Relaxed structures from a DFT study of an O vacancy holding one H in amorphous In-Zn oxide (In:Zn = 1:5)

They can include metastable forms and reference structures, such as a clean host or a free molecule. Learned potentials proposed many of the starting structures, and made any amorphous part.

A periodic cell (HIn12O77Zn60, charge +1), relaxed in r2SCAN:
150
Lattice="12.1805 0 0 0 12.1805 0 0 0 12.1805" pbc="T T T"
O 4.837 10.531 0.241
Zn 1.133 11.937 0.243
O 9.501 1.419 0.346
O 0.827 1.722 0.795
Zn 5.014 2.698 0.795
Zn 6.609 10.918 0.775
Zn 8.994 9.086 0.865
Zn 7.724 1.159 1.045
In 1.207 4.139 1.169
O 1.075 6.271 1.178
Zn 10.787 6.939 1.172
O 8.72 7.151 1.229
O 4.247 0.956 1.252
O 11.142 3.92 1.276
Zn 2.987 6.672 1.271
O 11.058 8.969 1.354
In 11.018 1.808 1.558
O 6.793 2.729 1.627
O 3.328 3.564 1.582
Zn 7.74 4.506 1.561
O 4.206 8.172 1.608
O 1.854 10.83 1.641
O 6.079 5.66 1.709
Zn 0.93 9.084 1.652
Zn 3.693 10.121 1.742
O 7.258 9.347 1.808
Zn 2.628 1.739 2.022
Zn 6.747 7.445 2.1
O 6.79 12.114 2.473
O 9.517 11.523 2.598
Zn 4.623 4.676 2.724
Zn 10.808 10.121 2.985
Zn 4.971 0.269 3.058
O 10.881 6.421 3.057
O 0.87 4.23 3.233
Zn 10.616 4.465 3.179
O 3.296 5.948 3.249
Zn 0.724 6.3 3.244
O 1.656 8.203 3.267
O 8.611 4.203 3.362
Zn 7.081 2.556 3.521
Zn 9.23 7.271 3.473
Zn 3.674 7.851 3.548
In 7.813 10.549 3.493
O 10.872 1.98 3.608
O 3.95 10.811 3.552
Zn 1.915 11.265 3.583
O 1.931 1.117 3.683
O 7.378 6.981 4.011
O 0.175 10.451 4.047
Zn 9.581 0.588 4.076
O 5.752 3.901 4.123
O 9.373 9.108 4.066
In 0.563 2.658 4.515
Zn 7.229 5.136 4.545
O 4.881 0.955 4.912
O 8.031 1.648 4.924
Zn 2.608 5.168 4.955
O 4.599 8.277 5.146
O 1.006 6.323 5.231
In 0.932 8.537 5.218
O 11.116 4.154 5.272
O 6.811 10.112 5.29
Zn 4.74 10.306 5.261
Zn 6.55 8.075 5.387
O 2.616 3.195 5.609
O 9.943 11.663 5.603
In 2.887 0.948 5.684
In 9.394 3.106 5.655
Zn 4.673 3.495 5.656
O 2.089 11.155 5.78
Zn 9.631 9.643 5.876
In 12.11 11.493 5.924
Zn 6.393 0.99 6.131
O 0.471 1.362 6.118
O 7.953 4.486 6.342
O 4.117 5.35 6.284
O 11.551 9.311 6.348
In 11.859 5.511 6.714
Zn 3.836 7.273 6.662
O 2.202 8.328 6.908
O 5.577 2.555 7.128
O 7.066 7.561 7.165
Zn 2.825 10.155 7.337
Zn 6.882 10.348 7.324
O 4.728 10.511 7.255
O 9.95 2.177 7.48
H 12.104 7.147 7.46
O 7.243 0.123 7.646
In 9.339 0.065 7.568
Zn 2.378 3.232 7.624
O 2.911 1.226 7.778
Zn 11.928 2.168 7.75
Zn 7.135 3.384 7.84
In 8.312 6.058 7.783
O 9.052 9.968 7.753
O 0.618 4.004 7.89
O 11.392 11.626 7.939
Zn 4.793 5.018 8.137
O 10.261 5.659 8.178
Zn 11.077 9.733 8.199
O 4.408 6.904 8.535
Zn 0.972 8.104 8.488
Zn 4.566 1.789 8.679
O 1.613 10.296 8.843
O 6.68 5.132 8.89
O 3.713 3.645 8.993
Zn 1.977 0.103 9.077
In 6.23 7.652 9.18
O 6.653 9.709 9.236
Zn 4.891 10.602 9.282
O 0.522 1.396 9.397
O 7.679 2.531 9.499
Zn 9.64 2.424 9.577
O 11.473 8.605 9.636
Zn 8.568 9.424 9.642
O 9.467 0.424 9.701
Zn 0.436 4.71 9.711
O 1.351 6.54 9.705
Zn 10.492 6.931 9.66
O 8.5 7.363 9.709
Zn 7.14 0.598 9.812
Zn 11.46 12.118 9.795
O 5.118 0.343 9.859
Zn 3.2 7.177 10.009
O 3.927 9.043 10.249
O 11.058 3.449 10.377
Zn 6.997 3.974 10.581
Zn 2.219 9.925 10.683
Zn 3.387 4.228 10.825
Zn 0.459 2.315 11.043
O 2.458 11.904 10.984
O 1.513 3.955 11.247
O 6.236 7.326 11.317
O 9.36 9.868 11.341
O 5.26 3.839 11.441
O 10.979 6.329 11.494
Zn 0.735 6.948 11.51
Zn 11.415 9.54 11.459
Zn 4.258 0.063 11.644
O 3.528 6.109 11.631
Zn 8.162 6.724 11.555
O 11.603 11.514 11.591
Zn 9.424 11.861 11.593
O 7.375 12.134 11.69
Zn 10.23 4.456 11.806
O 8.283 4.758 11.852
Zn 4.934 8.66 11.917
O 1.129 8.833 11.866
Zn 5.388 5.725 12.084

A periodic cell (HIn12O77Zn60, charge +1), relaxed in HSE06:
150
Lattice="12.1805 0 0 0 12.1805 0 0 0 12.1805" pbc="T T T"
O 4.843 10.53 0.245
Zn 1.125 11.935 0.244
O 9.514 1.39 0.382
O 0.821 1.723 0.797
Zn 5.017 2.704 0.81
Zn 6.607 10.909 0.791
Zn 9.015 9.094 0.873
Zn 7.733 1.131 1.069
In 1.205 4.149 1.17
O 1.06 6.267 1.172
Zn 10.788 6.94 1.179
O 8.731 7.154 1.21
O 4.246 0.962 1.256
O 11.145 3.928 1.262
Zn 2.963 6.677 1.264
O 11.056 8.969 1.375
Zn 7.725 4.494 1.544
In 11.029 1.834 1.551
O 6.799 2.712 1.631
O 3.323 3.577 1.583
O 4.147 8.188 1.596
O 1.835 10.829 1.648
O 6.077 5.668 1.706
Zn 0.919 9.086 1.652
Zn 3.678 10.138 1.733
O 7.278 9.339 1.815
Zn 2.628 1.75 2.014
Zn 6.822 7.421 2.107
O 6.787 12.089 2.486
O 9.495 11.502 2.63
Zn 4.622 4.697 2.734
Zn 10.804 10.122 3.012
Zn 4.971 0.259 3.063
O 10.882 6.405 3.062
O 0.85 4.213 3.224
Zn 10.614 4.45 3.18
Zn 0.725 6.289 3.248
O 8.606 4.205 3.341
O 3.276 5.948 3.253
O 1.632 8.199 3.284
Zn 7.102 2.593 3.527
Zn 9.263 7.276 3.515
Zn 3.658 7.854 3.539
In 7.811 10.529 3.497
O 10.89 1.974 3.587
O 3.946 10.802 3.552
Zn 1.913 11.27 3.59
O 1.944 1.125 3.684
O 7.406 6.975 4.026
Zn 9.598 0.591 4.079
O 5.755 3.92 4.129
O 9.377 9.107 4.094
O 0.176 10.456 4.063
In 0.568 2.642 4.498
Zn 7.254 5.13 4.551
O 4.879 0.955 4.915
O 8.053 1.668 4.923
Zn 2.6 5.171 4.968
O 4.6 8.26 5.138
O 0.988 6.31 5.241
In 0.917 8.518 5.223
O 11.102 4.133 5.275
O 6.811 10.101 5.284
Zn 4.739 10.287 5.258
Zn 6.555 8.07 5.391
O 2.622 3.194 5.597
O 9.961 11.677 5.614
In 2.897 0.957 5.678
In 9.399 3.096 5.69
Zn 4.675 3.505 5.659
O 2.093 11.182 5.777
Zn 9.658 9.663 5.893
In 12.123 11.501 5.926
Zn 6.404 1.004 6.12
O 0.466 1.369 6.101
O 4.096 5.349 6.303
O 7.971 4.479 6.351
O 11.575 9.322 6.351
In 11.843 5.483 6.706
Zn 3.843 7.281 6.669
O 2.185 8.317 6.909
O 5.584 2.56 7.124
O 7.072 7.541 7.167
Zn 2.796 10.155 7.328
Zn 6.871 10.365 7.319
O 4.713 10.489 7.252
H 12.015 7.15 7.385
O 9.953 2.167 7.492
O 7.259 0.124 7.628
In 9.347 0.058 7.575
Zn 2.388 3.246 7.612
Zn 11.937 2.158 7.742
O 2.915 1.248 7.762
Zn 7.133 3.381 7.85
In 8.308 6.048 7.788
O 9.076 9.978 7.766
O 0.618 4.007 7.878
O 11.397 11.649 7.929
Zn 4.792 5.03 8.149
O 10.251 5.664 8.166
Zn 11.118 9.76 8.201
Zn 0.939 7.992 8.44
O 4.426 6.918 8.541
Zn 4.566 1.793 8.67
O 1.618 10.37 8.832
O 6.689 5.121 8.883
O 3.713 3.654 8.998
Zn 1.987 0.138 9.084
In 6.242 7.658 9.174
O 6.652 9.703 9.221
Zn 4.887 10.594 9.273
O 0.522 1.414 9.402
O 7.676 2.525 9.508
Zn 9.636 2.414 9.575
O 11.499 8.59 9.607
Zn 8.567 9.425 9.635
O 9.472 0.418 9.701
Zn 0.439 4.686 9.708
O 1.362 6.515 9.699
Zn 10.478 6.94 9.652
O 8.491 7.361 9.701
Zn 7.138 0.598 9.834
Zn 11.467 12.137 9.788
O 5.119 0.342 9.855
Zn 3.21 7.183 10.01
O 3.906 9.053 10.253
O 11.051 3.448 10.378
Zn 6.992 3.968 10.583
Zn 2.195 9.942 10.654
Zn 3.387 4.229 10.833
O 2.455 11.92 10.997
Zn 0.456 2.324 11.052
O 1.511 3.957 11.259
O 6.225 7.331 11.302
O 9.372 9.851 11.334
Zn 11.417 9.537 11.444
O 5.261 3.845 11.453
O 10.975 6.342 11.486
Zn 8.149 6.722 11.547
Zn 0.725 6.955 11.495
Zn 4.255 0.054 11.647
O 3.523 6.113 11.631
O 11.606 11.505 11.574
Zn 9.434 11.854 11.589
O 7.389 12.118 11.703
Zn 10.233 4.473 11.795
O 8.281 4.759 11.843
Zn 4.907 8.657 11.919
O 1.121 8.835 11.858
Zn 5.379 5.736 12.085

A periodic cell (HIn12O77Zn60, charge +1), relaxed in r2SCAN:
150
Lattice="12.1805 0 0 0 12.1805 0 0 0 12.1805" pbc="T T T"
O 4.834 10.499 0.232
Zn 1.136 11.962 0.283
O 9.454 1.428 0.38
O 0.832 1.756 0.799
Zn 5.002 2.679 0.778
Zn 8.963 9.068 0.829
Zn 6.612 10.901 0.772
Zn 7.692 1.138 1.08
Zn 10.828 6.947 1.131
In 1.22 4.155 1.205
O 1.114 6.292 1.199
O 8.798 7.144 1.204
O 4.251 0.932 1.256
O 11.163 3.931 1.311
Zn 3.048 6.666 1.296
O 11.087 8.975 1.335
In 11.013 1.801 1.533
O 6.756 2.715 1.648
O 3.323 3.549 1.581
Zn 7.698 4.499 1.557
O 1.88 10.81 1.649
O 6.044 5.64 1.665
O 4.356 8.132 1.673
Zn 0.941 9.074 1.66
O 7.234 9.312 1.786
Zn 3.73 10.085 1.751
Zn 2.633 1.722 2.016
Zn 6.423 7.509 2.142
O 6.773 12.065 2.475
O 9.487 11.465 2.596
Zn 4.633 4.649 2.708
O 10.86 6.433 3.039
Zn 10.779 10.071 2.992
Zn 4.963 0.242 3.066
Zn 10.532 4.498 3.157
O 3.325 5.952 3.238
Zn 0.672 6.339 3.244
O 0.995 4.266 3.312
Zn 9.115 7.261 3.325
O 1.672 8.195 3.288
O 8.567 4.2 3.357
Zn 7.032 2.558 3.541
In 7.795 10.486 3.493
O 10.866 1.906 3.582
Zn 3.669 7.835 3.613
O 3.951 10.763 3.563
Zn 1.906 11.236 3.59
O 1.917 1.084 3.663
O 7.265 6.991 3.941
Zn 9.562 0.527 4.069
O 5.727 3.914 4.148
O 9.357 9.052 4.064
O 0.147 10.421 4.061
In 0.53 2.607 4.471
Zn 7.213 5.165 4.568
Zn 2.531 5.076 4.838
O 4.864 0.92 4.912
O 8.002 1.601 4.894
O 11.08 4.103 5.184
O 4.601 8.243 5.21
In 0.906 8.596 5.218
O 0.972 6.375 5.272
O 6.823 10.042 5.307
Zn 4.777 10.273 5.258
Zn 6.575 7.995 5.472
O 2.577 3.143 5.599
In 9.349 3.065 5.61
O 9.92 11.618 5.616
In 2.869 0.925 5.677
Zn 4.624 3.517 5.669
O 2.052 11.125 5.767
Zn 9.601 9.573 5.885
In 12.072 11.474 5.951
Zn 6.37 0.995 6.143
O 0.457 1.337 6.104
O 7.965 4.483 6.306
O 3.955 5.323 6.292
O 11.523 9.259 6.399
In 11.883 5.442 6.587
Zn 3.719 7.243 6.658
O 2.103 8.334 6.955
O 5.555 2.572 7.115
O 7.268 7.39 7.147
O 4.731 10.528 7.236
Zn 2.844 10.165 7.31
Zn 6.88 10.345 7.331
O 9.964 2.156 7.417
O 7.224 0.111 7.646
In 9.323 0.068 7.584
Zn 2.343 3.221 7.607
Zn 11.925 2.138 7.742
O 2.906 1.216 7.764
Zn 7.082 3.483 7.828
O 10.634 6.5 7.787
O 9.008 9.977 7.771
O 0.572 4.027 7.88
In 8.573 5.925 7.87
O 11.377 11.615 7.969
Zn 4.701 5.023 8.139
Zn 10.96 9.726 8.212
O 4.389 6.94 8.49
Zn 1.047 8.373 8.639
Zn 4.562 1.782 8.666
H 9.178 4.464 8.835
O 6.557 5.176 8.919
O 1.702 10.342 8.871
O 3.654 3.625 8.996
Zn 1.998 0.136 9.111
In 6.319 7.475 9.08
O 6.62 9.578 9.188
Zn 4.892 10.537 9.263
O 0.542 1.423 9.392
O 7.561 2.519 9.465
Zn 9.553 2.591 9.452
O 1.319 6.616 9.624
O 9.473 0.535 9.696
Zn 0.421 4.758 9.716
Zn 10.599 7.039 9.699
O 11.547 8.735 9.681
Zn 8.515 9.387 9.67
Zn 11.434 0.009 9.812
O 5.086 0.297 9.834
Zn 7.096 0.626 9.808
O 8.604 7.326 9.751
Zn 3.208 7.193 9.976
O 3.894 9.053 10.258
O 11.069 3.464 10.368
Zn 6.983 3.997 10.558
Zn 3.37 4.221 10.83
Zn 2.257 9.987 10.76
Zn 0.459 2.357 11.036
O 2.455 11.953 11.026
O 1.496 4.011 11.262
O 6.253 7.295 11.264
O 9.347 9.908 11.335
O 5.232 3.823 11.432
O 11.072 6.295 11.457
Zn 0.824 6.946 11.51
Zn 11.431 9.61 11.509
Zn 4.283 0.054 11.64
O 3.506 6.141 11.617
Zn 8.166 6.695 11.576
O 11.6 11.578 11.618
Zn 9.384 11.911 11.555
O 7.335 12.143 11.683
Zn 10.235 4.45 11.804
Zn 5.005 8.664 11.834
O 8.283 4.727 11.864
O 1.163 8.839 11.88
Zn 5.38 5.714 12.03

A periodic cell (HIn12O77Zn60, charge +1), relaxed in HSE06:
150
Lattice="12.1805 0 0 0 12.1805 0 0 0 12.1805" pbc="T T T"
O 4.833 10.494 0.241
Zn 1.13 11.955 0.28
O 9.469 1.399 0.405
O 0.83 1.752 0.791
Zn 5.008 2.686 0.793
Zn 8.97 9.075 0.839
Zn 6.6 10.908 0.791
Zn 7.7 1.127 1.094
Zn 10.822 6.95 1.135
In 1.217 4.165 1.202
O 1.114 6.289 1.197
O 8.798 7.151 1.196
O 4.25 0.939 1.256
O 11.169 3.936 1.292
Zn 3.042 6.667 1.299
O 11.082 8.977 1.35
In 11.026 1.827 1.518
Zn 7.686 4.502 1.541
O 6.764 2.707 1.65
O 3.316 3.561 1.579
O 6.034 5.645 1.662
O 4.343 8.131 1.683
Zn 0.929 9.078 1.662
O 1.872 10.806 1.654
O 7.239 9.312 1.79
Zn 3.724 10.087 1.758
Zn 2.632 1.733 2.006
Zn 6.435 7.506 2.146
O 6.771 12.052 2.491
O 9.469 11.45 2.627
Zn 4.63 4.663 2.72
O 10.859 6.418 3.037
Zn 10.773 10.071 3.013
Zn 4.964 0.242 3.075
Zn 10.535 4.484 3.157
O 3.303 5.943 3.25
Zn 0.669 6.326 3.244
O 0.964 4.245 3.299
O 8.566 4.214 3.333
Zn 9.122 7.263 3.323
O 1.655 8.19 3.302
Zn 7.067 2.604 3.544
In 7.792 10.474 3.492
O 10.89 1.9 3.553
Zn 3.652 7.827 3.617
O 3.952 10.764 3.569
Zn 1.903 11.242 3.593
O 1.93 1.091 3.663
O 7.272 6.989 3.942
Zn 9.58 0.539 4.07
O 9.352 9.046 4.073
O 0.149 10.417 4.077
O 5.732 3.929 4.153
In 0.533 2.59 4.456
Zn 7.232 5.165 4.566
O 4.862 0.935 4.919
O 8.03 1.629 4.896
Zn 2.522 5.077 4.861
O 11.069 4.079 5.194
O 4.605 8.227 5.205
In 0.888 8.58 5.217
O 0.949 6.362 5.28
O 6.828 10.036 5.299
Zn 4.785 10.252 5.255
Zn 6.583 7.993 5.469
O 2.584 3.139 5.589
O 9.937 11.632 5.623
In 2.877 0.934 5.671
In 9.352 3.065 5.659
Zn 4.634 3.52 5.672
O 2.048 11.157 5.767
Zn 9.616 9.592 5.883
In 12.08 11.479 5.951
Zn 6.38 1.017 6.138
O 0.448 1.343 6.089
O 7.98 4.489 6.309
O 3.939 5.315 6.309
O 11.53 9.257 6.397
In 11.87 5.417 6.58
Zn 3.725 7.245 6.664
O 2.098 8.334 6.931
O 5.57 2.586 7.123
O 7.265 7.378 7.15
O 4.722 10.517 7.231
Zn 2.829 10.167 7.287
Zn 6.878 10.357 7.327
O 9.967 2.145 7.438
O 7.24 0.113 7.628
In 9.328 0.061 7.586
Zn 2.354 3.227 7.596
Zn 11.934 2.13 7.738
O 2.906 1.219 7.753
Zn 7.092 3.498 7.849
O 10.634 6.471 7.776
O 9.013 9.984 7.772
O 0.577 4.027 7.87
In 8.573 5.936 7.865
O 11.383 11.623 7.958
Zn 4.693 5.027 8.152
Zn 10.963 9.741 8.201
O 4.397 6.948 8.494
Zn 1.049 8.37 8.625
Zn 4.559 1.783 8.656
H 9.143 4.479 8.824
O 6.547 5.178 8.923
O 1.711 10.341 8.862
O 3.647 3.627 9.002
Zn 1.999 0.139 9.109
In 6.322 7.469 9.075
O 6.617 9.564 9.174
Zn 4.893 10.528 9.253
O 0.541 1.42 9.396
O 7.568 2.515 9.48
Zn 9.556 2.56 9.469
O 1.326 6.624 9.623
O 9.471 0.51 9.694
Zn 0.438 4.756 9.704
Zn 10.592 7.051 9.687
O 8.601 7.325 9.741
O 11.546 8.738 9.661
Zn 8.507 9.383 9.666
Zn 11.432 0.011 9.806
O 5.086 0.295 9.832
Zn 7.091 0.628 9.827
Zn 3.217 7.193 9.98
O 3.889 9.054 10.264
O 11.065 3.464 10.359
Zn 6.983 3.997 10.558
Zn 3.373 4.218 10.841
Zn 2.251 9.986 10.753
Zn 0.461 2.368 11.031
O 2.451 11.948 11.026
O 1.493 4.017 11.267
O 6.25 7.296 11.255
O 9.343 9.895 11.334
O 5.235 3.825 11.44
O 11.07 6.31 11.45
Zn 0.816 6.953 11.505
Zn 11.424 9.605 11.502
Zn 4.275 0.041 11.642
O 3.505 6.142 11.621
Zn 8.161 6.695 11.569
O 11.603 11.566 11.605
Zn 9.385 11.899 11.558
O 7.339 12.138 11.697
Zn 10.242 4.466 11.787
Zn 4.995 8.661 11.836
O 8.286 4.733 11.856
O 1.154 8.842 11.879
Zn 5.375 5.719 12.028

A periodic cell (HIn12O77Zn60, charge +1), relaxed in r2SCAN:
150
Lattice="12.1805 0 0 0 12.1805 0 0 0 12.1805" pbc="T T T"
O 4.865 10.462 0.18
Zn 1.164 11.968 0.3
O 9.438 1.444 0.355
O 0.802 1.746 0.777
Zn 2.828 7.23 0.8
Zn 6.612 10.906 0.816
Zn 4.95 2.712 0.854
Zn 8.932 9.007 0.904
Zn 7.66 1.184 1.065
In 1.14 4.154 1.144
O 1.038 6.297 1.213
Zn 11.021 6.912 1.213
O 4.224 0.938 1.281
O 11.078 3.913 1.274
O 8.982 7.108 1.29
O 11.199 8.952 1.325
In 10.992 1.775 1.536
O 3.226 3.567 1.614
Zn 7.626 4.505 1.631
O 6.718 2.711 1.699
O 5.939 5.625 1.728
Zn 0.963 9.099 1.741
Zn 3.775 10.056 1.718
O 1.898 10.809 1.663
O 4.227 8.103 1.823
O 7.199 9.279 1.818
Zn 2.593 1.729 2.035
Zn 6.178 7.551 2.129
O 6.776 12.079 2.483
O 9.522 11.489 2.603
Zn 4.477 4.69 2.771
Zn 10.802 10.088 2.999
Zn 4.963 0.262 3.085
O 0.72 4.188 3.217
Zn 10.604 4.343 3.203
Zn 1.263 6.123 3.248
O 10.737 6.382 3.211
Zn 8.927 7.269 3.321
O 1.636 8.139 3.347
O 8.565 4.196 3.393
In 7.813 10.515 3.497
O 3.953 10.789 3.526
O 10.891 1.88 3.577
Zn 7.007 2.53 3.593
O 3.208 5.828 3.633
Zn 1.933 11.22 3.616
O 1.941 1.081 3.71
Zn 3.628 7.737 3.655
O 7.087 6.993 3.906
H 11.239 6.635 4
O 9.365 9.056 4.014
Zn 9.595 0.529 4.12
O 0.167 10.38 4.106
O 5.674 3.883 4.158
In 0.552 2.584 4.517
Zn 7.143 5.146 4.53
O 8.009 1.582 4.943
O 4.885 0.849 4.983
O 4.516 8.309 5.224
Zn 4.767 10.359 5.238
O 11.084 3.982 5.265
O 0.883 6.311 5.339
In 0.947 8.542 5.283
O 6.808 10.095 5.279
Zn 2.58 5.155 5.354
Zn 6.457 8.082 5.376
O 9.937 11.545 5.63
In 2.886 0.914 5.721
In 9.28 3.089 5.697
O 2.599 3.159 5.698
Zn 4.7 3.523 5.77
O 2.082 11.1 5.807
Zn 9.664 9.494 5.88
In 12.102 11.429 6
O 0.475 1.296 6.145
Zn 6.387 0.95 6.233
O 7.981 4.611 6.334
O 4.139 5.336 6.476
O 11.559 9.183 6.496
In 8.984 6.624 6.611
In 11.809 5.363 6.668
Zn 3.905 7.329 6.784
O 2.159 8.291 6.998
O 7.209 7.692 7.113
O 5.68 2.586 7.181
O 4.751 10.479 7.218
Zn 2.85 10.136 7.373
Zn 6.918 10.139 7.372
O 9.909 2.119 7.483
In 9.299 12.178 7.588
Zn 2.319 3.131 7.712
O 7.207 12.159 7.706
O 2.95 1.173 7.811
Zn 11.877 2.107 7.751
O 9.012 9.914 7.84
Zn 7.163 3.679 7.889
O 0.572 3.958 7.913
O 11.349 11.571 7.989
O 10.492 6.013 8.088
Zn 4.702 5.021 8.336
Zn 10.959 9.689 8.308
O 4.564 6.977 8.566
Zn 4.615 1.821 8.685
Zn 1.046 8.367 8.653
O 1.617 10.333 8.896
Zn 2.001 0.124 9.145
O 3.642 3.578 9.06
O 6.544 5.116 9.078
In 6.598 7.266 9.099
Zn 4.919 10.655 9.161
O 0.505 1.382 9.405
O 6.563 9.515 9.432
O 7.632 2.561 9.498
Zn 9.569 2.414 9.566
O 1.346 6.619 9.551
O 9.45 0.407 9.728
Zn 0.313 4.786 9.691
Zn 10.436 6.977 9.743
Zn 7.114 0.632 9.799
O 11.526 8.667 9.805
Zn 8.485 9.454 9.79
Zn 11.443 12.11 9.836
O 5.107 0.34 9.853
Zn 3.256 7.264 9.914
O 8.585 7.456 9.966
O 3.858 9.162 10.092
O 10.979 3.457 10.353
Zn 6.935 3.947 10.667
Zn 2.27 9.986 10.794
Zn 3.316 4.215 10.868
Zn 0.402 2.363 11.014
O 2.48 11.944 11.042
O 1.418 4.024 11.221
Zn 5.39 8.964 11.27
Zn 0.718 6.964 11.374
O 6.262 7.275 11.367
O 5.171 3.833 11.504
O 3.464 6.147 11.509
O 11.069 6.252 11.482
O 9.299 9.95 11.478
Zn 11.318 9.592 11.562
O 11.651 11.507 11.633
Zn 9.338 11.91 11.622
Zn 4.314 0.064 11.659
Zn 8.148 6.7 11.726
O 7.285 12.171 11.706
Zn 10.157 4.438 11.813
O 8.226 4.733 11.944
O 1.562 8.623 12.024
Zn 5.279 5.757 12.096

A periodic cell (HIn12O77Zn60, charge +1), relaxed in HSE06:
150
Lattice="12.1805 0 0 0 12.1805 0 0 0 12.1805" pbc="T T T"
O 4.868 10.45 0.185
Zn 1.161 11.963 0.297
O 9.451 1.415 0.393
O 0.807 1.748 0.765
Zn 2.835 7.236 0.805
Zn 6.598 10.918 0.838
Zn 4.956 2.717 0.862
Zn 8.933 9.023 0.918
Zn 7.669 1.168 1.093
In 1.148 4.168 1.145
O 1.049 6.296 1.221
Zn 11.011 6.927 1.213
O 4.225 0.943 1.278
O 11.092 3.925 1.268
O 8.98 7.123 1.284
O 11.196 8.959 1.332
In 11.014 1.808 1.515
O 3.227 3.577 1.611
Zn 7.61 4.509 1.615
O 6.724 2.705 1.702
O 5.93 5.633 1.722
Zn 0.959 9.101 1.742
Zn 3.773 10.056 1.727
O 1.895 10.808 1.671
O 4.222 8.104 1.847
O 7.198 9.282 1.826
Zn 2.595 1.74 2.028
Zn 6.175 7.553 2.147
O 6.771 12.064 2.504
O 9.492 11.458 2.627
Zn 4.478 4.705 2.781
Zn 10.792 10.08 3.021
Zn 4.96 0.266 3.097
O 0.727 4.166 3.212
Zn 10.593 4.335 3.202
Zn 1.251 6.12 3.248
O 10.742 6.37 3.21
Zn 8.933 7.266 3.323
O 8.557 4.205 3.372
O 1.623 8.142 3.364
O 10.909 1.861 3.543
In 7.801 10.494 3.502
O 3.957 10.79 3.537
Zn 7.038 2.582 3.597
O 3.193 5.826 3.64
Zn 1.93 11.223 3.622
O 1.95 1.085 3.706
Zn 3.609 7.732 3.672
O 7.095 6.991 3.911
H 11.219 6.605 4.014
O 9.357 9.048 4.027
Zn 9.604 0.528 4.109
O 0.163 10.374 4.12
O 5.681 3.907 4.168
In 0.546 2.56 4.496
Zn 7.166 5.151 4.543
O 8.031 1.603 4.938
O 4.878 0.891 4.982
O 4.537 8.284 5.23
Zn 4.773 10.321 5.236
O 11.078 3.95 5.257
Zn 2.557 5.131 5.343
O 0.858 6.299 5.34
In 0.913 8.521 5.281
O 6.816 10.083 5.287
Zn 6.482 8.067 5.402
O 9.948 11.561 5.637
In 2.89 0.92 5.716
O 2.6 3.142 5.691
In 9.292 3.072 5.732
Zn 4.694 3.521 5.765
O 2.074 11.131 5.801
Zn 9.666 9.512 5.882
In 12.103 11.432 5.999
O 0.461 1.295 6.125
Zn 6.391 0.978 6.223
O 7.999 4.582 6.343
O 4.094 5.321 6.49
O 11.559 9.186 6.496
In 11.792 5.337 6.649
In 9.022 6.584 6.622
Zn 3.888 7.312 6.782
O 2.147 8.292 6.969
O 7.247 7.617 7.111
O 5.673 2.595 7.187
O 4.737 10.496 7.21
Zn 2.833 10.136 7.342
Zn 6.915 10.19 7.372
O 9.92 2.11 7.497
In 9.308 -0.001 7.592
O 7.225 0.005 7.692
Zn 11.893 2.098 7.743
Zn 2.33 3.137 7.704
O 2.943 1.173 7.803
O 9.007 9.929 7.839
Zn 7.155 3.681 7.899
O 0.578 3.956 7.893
O 11.354 11.579 7.983
O 10.54 5.975 8.12
Zn 4.696 5.021 8.337
Zn 10.952 9.703 8.298
O 4.574 6.979 8.56
Zn 1.043 8.369 8.64
Zn 4.602 1.819 8.682
O 1.627 10.329 8.885
Zn 1.996 0.123 9.145
O 3.636 3.58 9.069
O 6.536 5.116 9.08
In 6.605 7.258 9.081
Zn 4.911 10.65 9.151
O 0.506 1.384 9.41
O 6.56 9.508 9.397
O 7.635 2.565 9.507
O 1.353 6.636 9.549
Zn 9.569 2.41 9.564
O 9.453 0.404 9.728
Zn 0.294 4.796 9.661
Zn 10.438 6.997 9.742
Zn 7.109 0.646 9.816
O 11.52 8.683 9.792
Zn 8.473 9.443 9.786
Zn 11.439 12.123 9.835
O 5.107 0.337 9.851
Zn 3.268 7.263 9.91
O 8.582 7.453 9.958
O 3.859 9.164 10.087
O 10.976 3.458 10.354
Zn 6.935 3.953 10.666
Zn 2.27 9.98 10.785
Zn 3.313 4.224 10.875
Zn 0.411 2.389 11.003
O 2.478 11.934 11.042
O 1.408 4.051 11.226
O 6.263 7.276 11.347
Zn 5.389 8.962 11.255
Zn 0.735 6.957 11.376
O 5.172 3.838 11.509
O 3.464 6.157 11.511
O 11.076 6.271 11.485
O 9.287 9.945 11.476
Zn 11.3 9.596 11.559
O 11.656 11.499 11.623
Zn 9.331 11.908 11.619
Zn 4.308 0.049 11.66
Zn 8.144 6.703 11.721
O 7.285 12.174 11.721
Zn 10.17 4.46 11.807
O 8.234 4.739 11.938
O 1.569 8.62 12.031
Zn 5.28 5.765 12.088
